Relaxed structures from a DFT study of SiBrI2 adsorbed on Si-terminated TiSi(210) (axes b < c < a)

They can include metastable forms and reference structures, such as a clean host or a free molecule. Learned potentials proposed many of the starting structures, and made any amorphous part.

A slab (BrI2Si33Ti32), relaxed in rev-vdW-DF2 with the first 36 atoms held:
68
Lattice="10.9641 0 0 -4.5495 8.8918 0 0 0 25" pbc="T T F"
Si -0.157 1.901 6
Si 4.657 3.206 6
Si -2.432 6.347 6
Si 2.382 7.652 6
Ti 2.087 3.151 6.142
Ti 6.984 4.295 6.142
Ti -0.188 7.597 6.142
Ti 4.709 8.741 6.142
Ti 1.447 0.019 6.636
Ti 6.344 1.162 6.636
Ti -0.828 4.465 6.636
Ti 4.069 5.608 6.636
Si 3.774 1.107 6.778
Si 8.588 2.413 6.778
Si 1.499 5.553 6.778
Si 6.313 6.859 6.778
Si 8.401 0.67 8.426
Si 2.251 1.975 8.426
Si 6.126 5.116 8.426
Si -0.024 6.421 8.426
Ti -0.319 1.92 8.568
Ti 4.578 3.064 8.568
Ti -2.594 6.366 8.568
Ti 2.303 7.51 8.568
Ti 7.73 3.234 9.062
Ti 1.663 4.377 9.062
Ti 5.455 7.68 9.062
Ti -0.612 8.823 9.062
Si 6.182 1.181 9.204
Si -0.907 4.322 9.204
Si 3.907 5.627 9.204
Si -3.182 8.768 9.204
Si -0.155 0.744 10.852
Si 3.72 3.885 10.852
Si -2.43 5.19 10.852
Si 1.445 8.331 10.852
Ti 8.237 0.683 11.034
Ti 2.167 1.839 11.04
Ti 5.963 5.141 11.037
Ti -0.109 6.274 11.016
Ti 5.317 1.995 11.486
Ti -0.733 3.145 11.488
Ti 3.06 6.47 11.495
Ti -3.013 7.588 11.497
Si -0.758 8.798 11.616
Si 7.637 3.112 11.654
Si 1.515 4.386 11.678
Si 5.365 7.573 11.674
Ti -2.489 5.07 13.344
Ti 1.326 8.402 13.348
Ti -0.192 0.652 13.353
Ti 3.594 3.93 13.354
Si 6.146 3.92 13.427
Si 1.335 2.729 13.51
Si -0.948 7.176 13.482
Si 3.918 8.403 13.531
Ti 2.932 0.821 13.76
Ti 7.85 1.941 13.927
Ti 5.592 6.343 13.93
Ti 0.666 5.266 14.022
Si 5.182 1.868 14.138
Si -0.907 3.139 14.105
Si 2.963 6.33 14.13
Si -3.18 7.649 14.15
Si 7.79 4.623 15.661
Br 7.617 2.349 16.565
I 0.488 5.299 16.69
I 5.575 5.65 16.701

A slab (BrI2Si33Ti32), relaxed in rev-vdW-DF2 with the first 36 atoms held:
68
Lattice="10.9641 0 0 -4.5495 8.8918 0 0 0 25" pbc="T T F"
Si -0.157 1.901 6
Si 4.657 3.206 6
Si -2.432 6.347 6
Si 2.382 7.652 6
Ti 2.087 3.151 6.142
Ti 6.984 4.295 6.142
Ti -0.188 7.597 6.142
Ti 4.709 8.741 6.142
Ti 1.447 0.019 6.636
Ti 6.344 1.162 6.636
Ti -0.828 4.465 6.636
Ti 4.069 5.608 6.636
Si 3.774 1.107 6.778
Si 8.588 2.413 6.778
Si 1.499 5.553 6.778
Si 6.313 6.859 6.778
Si 8.401 0.67 8.426
Si 2.251 1.975 8.426
Si 6.126 5.116 8.426
Si -0.024 6.421 8.426
Ti -0.319 1.92 8.568
Ti 4.578 3.064 8.568
Ti -2.594 6.366 8.568
Ti 2.303 7.51 8.568
Ti 7.73 3.234 9.062
Ti 1.663 4.377 9.062
Ti 5.455 7.68 9.062
Ti -0.612 8.823 9.062
Si 6.182 1.181 9.204
Si -0.907 4.322 9.204
Si 3.907 5.627 9.204
Si -3.182 8.768 9.204
Si -0.155 0.744 10.852
Si 3.72 3.885 10.852
Si -2.43 5.19 10.852
Si 1.445 8.331 10.852
Ti 8.235 0.699 11.03
Ti 2.167 1.827 11.032
Ti 5.958 5.134 11.041
Ti -0.104 6.277 11.029
Ti 5.328 2.011 11.514
Ti -0.744 3.146 11.501
Ti 3.05 6.447 11.493
Ti -3.009 7.583 11.49
Si 1.518 4.354 11.618
Si -0.756 8.809 11.627
Si 7.632 3.129 11.682
Si 5.363 7.569 11.656
Ti 1.306 8.383 13.348
Ti -0.221 0.639 13.356
Ti 3.588 3.947 13.351
Ti -2.48 5.105 13.351
Si 3.875 8.371 13.432
Si 1.316 2.744 13.509
Si 6.178 3.942 13.538
Si -0.953 7.185 13.512
Ti 2.93 0.835 13.794
Ti 0.66 5.281 13.76
Ti 7.871 1.904 13.948
Ti 5.581 6.377 13.92
Si -0.911 3.234 14.148
Si -3.18 7.636 14.124
Si 5.203 1.87 14.182
Si 2.92 6.319 14.152
Si 10.444 0.469 15.829
I 8.051 1.372 16.738
I 5.473 6.824 16.756
Br 0.929 1.284 17.408

A slab (BrI2Si33Ti32), relaxed in rev-vdW-DF2 with the first 36 atoms held:
68
Lattice="10.9641 0 0 -4.5495 8.8918 0 0 0 25" pbc="T T F"
Si -0.157 1.901 6
Si 4.657 3.206 6
Si -2.432 6.347 6
Si 2.382 7.652 6
Ti 2.087 3.151 6.142
Ti 6.984 4.295 6.142
Ti -0.188 7.597 6.142
Ti 4.709 8.741 6.142
Ti 1.447 0.019 6.636
Ti 6.344 1.162 6.636
Ti -0.828 4.465 6.636
Ti 4.069 5.608 6.636
Si 3.774 1.107 6.778
Si 8.588 2.413 6.778
Si 1.499 5.553 6.778
Si 6.313 6.859 6.778
Si 8.401 0.67 8.426
Si 2.251 1.975 8.426
Si 6.126 5.116 8.426
Si -0.024 6.421 8.426
Ti -0.319 1.92 8.568
Ti 4.578 3.064 8.568
Ti -2.594 6.366 8.568
Ti 2.303 7.51 8.568
Ti 7.73 3.234 9.062
Ti 1.663 4.377 9.062
Ti 5.455 7.68 9.062
Ti -0.612 8.823 9.062
Si 6.182 1.181 9.204
Si -0.907 4.322 9.204
Si 3.907 5.627 9.204
Si -3.182 8.768 9.204
Si -0.155 0.744 10.852
Si 3.72 3.885 10.852
Si -2.43 5.19 10.852
Si 1.445 8.331 10.852
Ti 8.235 0.7 11.029
Ti 2.168 1.827 11.031
Ti 5.96 5.132 11.044
Ti -0.104 6.279 11.03
Ti 5.33 2.012 11.518
Ti -0.743 3.146 11.499
Ti 3.05 6.446 11.491
Ti -3.008 7.584 11.491
Si 1.519 4.355 11.617
Si -0.757 8.812 11.632
Si 7.635 3.128 11.688
Si 5.365 7.567 11.653
Ti -0.226 0.643 13.342
Ti 1.306 8.383 13.349
Ti 3.592 3.949 13.351
Ti -2.481 5.109 13.353
Si 3.872 8.369 13.417
Si 1.318 2.745 13.502
Si 6.182 3.942 13.547
Si -0.956 7.188 13.513
Ti 2.93 0.839 13.809
Ti 0.664 5.287 13.758
Ti 5.583 6.382 13.92
Ti 7.885 1.897 13.966
Si -0.906 3.244 14.143
Si -3.183 7.644 14.131
Si 5.211 1.868 14.19
Si 2.922 6.32 14.151
Si 10.344 0.521 15.791
Br 8.132 1.33 16.552
I 5.411 6.902 16.761
I 0.96 1.519 17.508

A slab (BrI2Si33Ti32), relaxed in rev-vdW-DF2 with the first 36 atoms held:
68
Lattice="10.9641 0 0 -4.5495 8.8918 0 0 0 25" pbc="T T F"
Si -0.157 1.901 6
Si 4.657 3.206 6
Si -2.432 6.347 6
Si 2.382 7.652 6
Ti 2.087 3.151 6.142
Ti 6.984 4.295 6.142
Ti -0.188 7.597 6.142
Ti 4.709 8.741 6.142
Ti 1.447 0.019 6.636
Ti 6.344 1.162 6.636
Ti -0.828 4.465 6.636
Ti 4.069 5.608 6.636
Si 3.774 1.107 6.778
Si 8.588 2.413 6.778
Si 1.499 5.553 6.778
Si 6.313 6.859 6.778
Si 8.401 0.67 8.426
Si 2.251 1.975 8.426
Si 6.126 5.116 8.426
Si -0.024 6.421 8.426
Ti -0.319 1.92 8.568
Ti 4.578 3.064 8.568
Ti -2.594 6.366 8.568
Ti 2.303 7.51 8.568
Ti 7.73 3.234 9.062
Ti 1.663 4.377 9.062
Ti 5.455 7.68 9.062
Ti -0.612 8.823 9.062
Si 6.182 1.181 9.204
Si -0.907 4.322 9.204
Si 3.907 5.627 9.204
Si -3.182 8.768 9.204
Si -0.155 0.744 10.852
Si 3.72 3.885 10.852
Si -2.43 5.19 10.852
Si 1.445 8.331 10.852
Ti 8.233 0.68 11.037
Ti 2.174 1.827 11.036
Ti 5.96 5.148 11.003
Ti -0.092 6.271 11.009
Ti 5.333 2.018 11.5
Ti -0.732 3.14 11.504
Ti 3.047 6.452 11.501
Ti -3.024 7.595 11.487
Si 7.651 3.112 11.64
Si 1.522 4.35 11.616
Si -0.761 8.818 11.635
Si 5.353 7.571 11.685
Ti 3.572 3.993 13.331
Ti -2.477 5.058 13.348
Ti -0.199 0.632 13.353
Si 6.179 3.994 13.356
Si -1.012 7.114 13.368
Ti 1.249 8.366 13.43
Si 1.345 2.71 13.517
Si 3.881 8.398 13.525
Ti 0.654 5.27 13.756
Ti 2.966 0.757 13.884
Ti 7.858 1.955 13.954
Ti 5.571 6.347 13.978
Si 5.197 2.008 14.12
Si -0.884 3.2 14.15
Si 2.906 6.33 14.164
Si -3.195 7.624 14.15
I -0.062 8.571 16.185
Si 5.648 2.393 16.462
Br 8.016 1.796 16.568
I 5.901 5.437 16.601
